Relaxed surfaces of Tc2P (Pnma)

Miller indices refer to the conventional cell with roughly a = 5.5 Å, b = 2.9 Å, c = 10.0 Å. A slab's termination, or an adsorbate's site, needn't be the most stable one. Unless it was free, the lattice is the bulk crystal's, which may come from another functional.

A (101) slab (8 P and 16 Tc atoms), relaxed in RPBE:
24
Lattice="2.957 0 0 0 11.4637 0 0 0 24.2269" pbc="T T F"
P 2.218 11.335 7.404
Tc 0.739 1.622 8.075
P 2.218 3.717 8.209
Tc 0.739 5.735 8.697
Tc 0.739 10.354 9.091
Tc 2.218 7.998 9.316
Tc 0.739 3.441 10.104
Tc 2.218 1.041 10.223
Tc 2.218 5.64 10.868
P 0.739 7.732 11.084
Tc 2.218 9.98 11.373
P 2.218 2.544 12.056
P 0.739 0.139 12.171
Tc 0.739 4.167 12.854
P 2.218 6.414 13.143
Tc 0.739 8.506 13.359
Tc 0.739 1.642 14.004
Tc 2.218 10.706 14.123
Tc 0.739 6.149 14.911
Tc 2.218 3.793 15.136
Tc 2.218 8.412 15.53
P 0.739 10.43 16.018
Tc 2.218 1.061 16.152
P 0.739 2.812 16.823

A (101) slab with H added as an adsorbate (1 H, 16 P and 32 Tc atoms), relaxed in RPBE with the first 32 atoms held:
49
Lattice="5.9141 0 0 0 11.4637 0 0 0 24.2269" pbc="T T F"
P 2.218 11.335 6.154
P 5.175 11.335 6.154
Tc 0.739 1.622 6.825
Tc 3.696 1.622 6.825
P 2.218 3.717 6.959
P 5.175 3.717 6.959
Tc 0.739 5.735 7.447
Tc 3.696 5.735 7.447
Tc 0.739 10.354 7.841
Tc 3.696 10.354 7.841
Tc 2.218 7.998 8.066
Tc 5.175 7.998 8.066
Tc 0.739 3.441 8.854
Tc 3.696 3.441 8.854
Tc 2.218 1.041 8.973
Tc 5.175 1.041 8.973
Tc 2.218 5.64 9.618
Tc 5.175 5.64 9.618
P 0.739 7.732 9.834
P 3.696 7.732 9.834
Tc 2.218 9.98 10.123
Tc 5.175 9.98 10.123
P 2.218 2.544 10.806
P 5.175 2.544 10.806
P 0.739 0.139 10.921
P 3.696 0.139 10.921
Tc 0.739 4.167 11.604
Tc 3.696 4.167 11.604
P 2.218 6.414 11.893
P 5.175 6.414 11.893
Tc 0.739 8.506 12.109
Tc 3.696 8.506 12.109
Tc 3.696 1.641 12.748
Tc 0.739 1.644 12.754
Tc 2.221 10.707 12.872
Tc 5.171 10.707 12.872
Tc 3.696 6.145 13.661
Tc 0.739 6.152 13.664
Tc 2.224 3.786 13.887
Tc 5.169 3.786 13.887
Tc 2.248 8.426 14.311
Tc 5.145 8.426 14.311
P 0.739 10.454 14.748
P 3.696 10.435 14.784
Tc 2.229 1.07 14.903
Tc 5.163 1.07 14.903
H 0.739 7.387 15.095
P 0.739 2.806 15.572
P 3.696 2.828 15.587

A (101) slab with H added as an adsorbate (1 H, 16 P and 32 Tc atoms), relaxed in RPBE with the first 32 atoms held:
49
Lattice="5.9141 0 0 0 11.4637 0 0 0 24.2269" pbc="T T F"
P 2.218 11.335 6.154
P 5.175 11.335 6.154
Tc 0.739 1.622 6.825
Tc 3.696 1.622 6.825
P 2.218 3.717 6.959
P 5.175 3.717 6.959
Tc 0.739 5.735 7.447
Tc 3.696 5.735 7.447
Tc 0.739 10.354 7.841
Tc 3.696 10.354 7.841
Tc 2.218 7.998 8.066
Tc 5.175 7.998 8.066
Tc 0.739 3.441 8.854
Tc 3.696 3.441 8.854
Tc 2.218 1.041 8.973
Tc 5.175 1.041 8.973
Tc 2.218 5.64 9.618
Tc 5.175 5.64 9.618
P 0.739 7.732 9.834
P 3.696 7.732 9.834
Tc 2.218 9.98 10.123
Tc 5.175 9.98 10.123
P 2.218 2.544 10.806
P 5.175 2.544 10.806
P 0.739 0.139 10.921
P 3.696 0.139 10.921
Tc 0.739 4.167 11.604
Tc 3.696 4.167 11.604
P 2.218 6.414 11.893
P 5.175 6.414 11.893
Tc 0.739 8.506 12.109
Tc 3.696 8.506 12.109
Tc 3.696 1.649 12.753
Tc 0.739 1.654 12.763
Tc 2.215 10.701 12.874
Tc 5.177 10.701 12.874
Tc 0.739 6.143 13.662
Tc 3.696 6.165 13.66
Tc 2.235 3.749 13.91
Tc 5.157 3.749 13.91
Tc 2.211 8.405 14.276
Tc 5.182 8.405 14.276
P 0.739 10.438 14.764
P 3.696 10.43 14.756
Tc 2.257 1.063 14.921
Tc 5.136 1.063 14.921
P 0.739 2.795 15.564
P 3.696 2.854 15.64
H 0.739 3.28 16.906

A (101) slab with OH added as an adsorbate (1 H, 1 O, 16 P and 32 Tc atoms), relaxed in RPBE with the first 32 atoms held:
50
Lattice="5.9141 0 0 0 11.4637 0 0 0 24.2269" pbc="T T F"
P 2.218 11.335 6.154
P 5.175 11.335 6.154
Tc 0.739 1.622 6.825
Tc 3.696 1.622 6.825
P 2.218 3.717 6.959
P 5.175 3.717 6.959
Tc 0.739 5.735 7.447
Tc 3.696 5.735 7.447
Tc 0.739 10.354 7.841
Tc 3.696 10.354 7.841
Tc 2.218 7.998 8.066
Tc 5.175 7.998 8.066
Tc 0.739 3.441 8.854
Tc 3.696 3.441 8.854
Tc 2.218 1.041 8.973
Tc 5.175 1.041 8.973
Tc 2.218 5.64 9.618
Tc 5.175 5.64 9.618
P 0.739 7.732 9.834
P 3.696 7.732 9.834
Tc 2.218 9.98 10.123
Tc 5.175 9.98 10.123
P 2.218 2.544 10.806
P 5.175 2.544 10.806
P 0.739 0.139 10.921
P 3.696 0.139 10.921
Tc 0.739 4.167 11.604
Tc 3.696 4.167 11.604
P 2.218 6.414 11.893
P 5.175 6.414 11.893
Tc 0.739 8.506 12.109
Tc 3.696 8.506 12.109
Tc 3.697 1.647 12.752
Tc 0.74 1.652 12.752
Tc 2.209 10.697 12.877
Tc 5.169 10.702 12.877
Tc 3.708 6.134 13.642
Tc 0.77 6.184 13.676
Tc 2.221 3.753 13.894
Tc 5.168 3.773 13.894
Tc 2.145 8.397 14.328
Tc 5.159 8.41 14.261
P 3.687 10.43 14.76
P 0.724 10.458 14.777
Tc 2.217 1.069 14.905
Tc 5.181 1.072 14.902
P 0.743 2.819 15.602
P 3.703 2.809 15.6
O 1.28 6.947 15.667
H 1.863 6.345 16.16

A (101) slab with OH added as an adsorbate (1 H, 1 O, 16 P and 32 Tc atoms), relaxed in RPBE with the first 32 atoms held:
50
Lattice="5.9141 0 0 0 11.4637 0 0 0 24.2269" pbc="T T F"
P 2.218 11.335 6.154
P 5.175 11.335 6.154
Tc 0.739 1.622 6.825
Tc 3.696 1.622 6.825
P 2.218 3.717 6.959
P 5.175 3.717 6.959
Tc 0.739 5.735 7.447
Tc 3.696 5.735 7.447
Tc 0.739 10.354 7.841
Tc 3.696 10.354 7.841
Tc 2.218 7.998 8.066
Tc 5.175 7.998 8.066
Tc 0.739 3.441 8.854
Tc 3.696 3.441 8.854
Tc 2.218 1.041 8.973
Tc 5.175 1.041 8.973
Tc 2.218 5.64 9.618
Tc 5.175 5.64 9.618
P 0.739 7.732 9.834
P 3.696 7.732 9.834
Tc 2.218 9.98 10.123
Tc 5.175 9.98 10.123
P 2.218 2.544 10.806
P 5.175 2.544 10.806
P 0.739 0.139 10.921
P 3.696 0.139 10.921
Tc 0.739 4.167 11.604
Tc 3.696 4.167 11.604
P 2.218 6.414 11.893
P 5.175 6.414 11.893
Tc 0.739 8.506 12.109
Tc 3.696 8.506 12.109
Tc 0.739 1.649 12.751
Tc 3.696 1.644 12.753
Tc 2.223 10.684 12.884
Tc 5.169 10.684 12.884
Tc 3.696 6.123 13.649
Tc 0.739 6.172 13.656
Tc 2.219 3.765 13.897
Tc 5.174 3.765 13.897
Tc 2.142 8.406 14.314
Tc 5.25 8.406 14.314
P 3.696 10.411 14.765
P 0.739 10.483 14.778
Tc 2.212 1.072 14.903
Tc 5.181 1.072 14.903
P 0.739 2.826 15.606
P 3.696 2.811 15.595
O 0.739 7.185 15.603
H 0.739 6.716 16.454

A (101) slab with OH added as an adsorbate (1 H, 1 O, 16 P and 32 Tc atoms), relaxed in RPBE with the first 32 atoms held:
50
Lattice="5.9141 0 0 0 11.4637 0 0 0 24.2269" pbc="T T F"
P 2.218 11.335 6.154
P 5.175 11.335 6.154
Tc 0.739 1.622 6.825
Tc 3.696 1.622 6.825
P 2.218 3.717 6.959
P 5.175 3.717 6.959
Tc 0.739 5.735 7.447
Tc 3.696 5.735 7.447
Tc 0.739 10.354 7.841
Tc 3.696 10.354 7.841
Tc 2.218 7.998 8.066
Tc 5.175 7.998 8.066
Tc 0.739 3.441 8.854
Tc 3.696 3.441 8.854
Tc 2.218 1.041 8.973
Tc 5.175 1.041 8.973
Tc 2.218 5.64 9.618
Tc 5.175 5.64 9.618
P 0.739 7.732 9.834
P 3.696 7.732 9.834
Tc 2.218 9.98 10.123
Tc 5.175 9.98 10.123
P 2.218 2.544 10.806
P 5.175 2.544 10.806
P 0.739 0.139 10.921
P 3.696 0.139 10.921
Tc 0.739 4.167 11.604
Tc 3.696 4.167 11.604
P 2.218 6.414 11.893
P 5.175 6.414 11.893
Tc 0.739 8.506 12.109
Tc 3.696 8.506 12.109
Tc 0.739 1.655 12.746
Tc 3.697 1.655 12.747
Tc 2.218 10.698 12.882
Tc 5.175 10.705 12.875
Tc 0.797 6.172 13.669
Tc 3.64 6.173 13.668
Tc 2.219 3.668 13.87
Tc 5.174 3.702 13.904
Tc 2.218 8.395 14.273
Tc 5.174 8.426 14.269
P 0.732 10.434 14.771
P 3.704 10.434 14.771
Tc 2.218 1.061 14.916
Tc 5.175 1.064 14.9
O 2.222 6.56 15.412
P 0.737 2.806 15.644
P 3.698 2.804 15.644
H 2.24 6.408 16.371

A (101) slab with OH added as an adsorbate (1 H, 1 O, 16 P and 32 Tc atoms), relaxed in RPBE with the first 32 atoms held:
50
Lattice="5.9141 0 0 0 11.4637 0 0 0 24.2269" pbc="T T F"
P 2.218 11.335 6.154
P 5.175 11.335 6.154
Tc 0.739 1.622 6.825
Tc 3.696 1.622 6.825
P 2.218 3.717 6.959
P 5.175 3.717 6.959
Tc 0.739 5.735 7.447
Tc 3.696 5.735 7.447
Tc 0.739 10.354 7.841
Tc 3.696 10.354 7.841
Tc 2.218 7.998 8.066
Tc 5.175 7.998 8.066
Tc 0.739 3.441 8.854
Tc 3.696 3.441 8.854
Tc 2.218 1.041 8.973
Tc 5.175 1.041 8.973
Tc 2.218 5.64 9.618
Tc 5.175 5.64 9.618
P 0.739 7.732 9.834
P 3.696 7.732 9.834
Tc 2.218 9.98 10.123
Tc 5.175 9.98 10.123
P 2.218 2.544 10.806
P 5.175 2.544 10.806
P 0.739 0.139 10.921
P 3.696 0.139 10.921
Tc 0.739 4.167 11.604
Tc 3.696 4.167 11.604
P 2.218 6.414 11.893
P 5.175 6.414 11.893
Tc 0.739 8.506 12.109
Tc 3.696 8.506 12.109
Tc 0.739 1.644 12.751
Tc 3.696 1.653 12.769
Tc 2.22 10.701 12.868
Tc 5.173 10.701 12.869
Tc 3.696 6.142 13.66
Tc 0.739 6.169 13.661
Tc 2.204 3.771 13.911
Tc 5.192 3.771 13.91
Tc 2.22 8.407 14.279
Tc 5.173 8.408 14.281
P 0.74 10.422 14.76
P 3.696 10.45 14.758
Tc 2.177 1.055 14.921
Tc 5.215 1.058 14.922
P 3.697 2.788 15.543
P 0.74 2.853 15.622
O 3.698 3.308 17.122
H 3.66 4.282 17.151
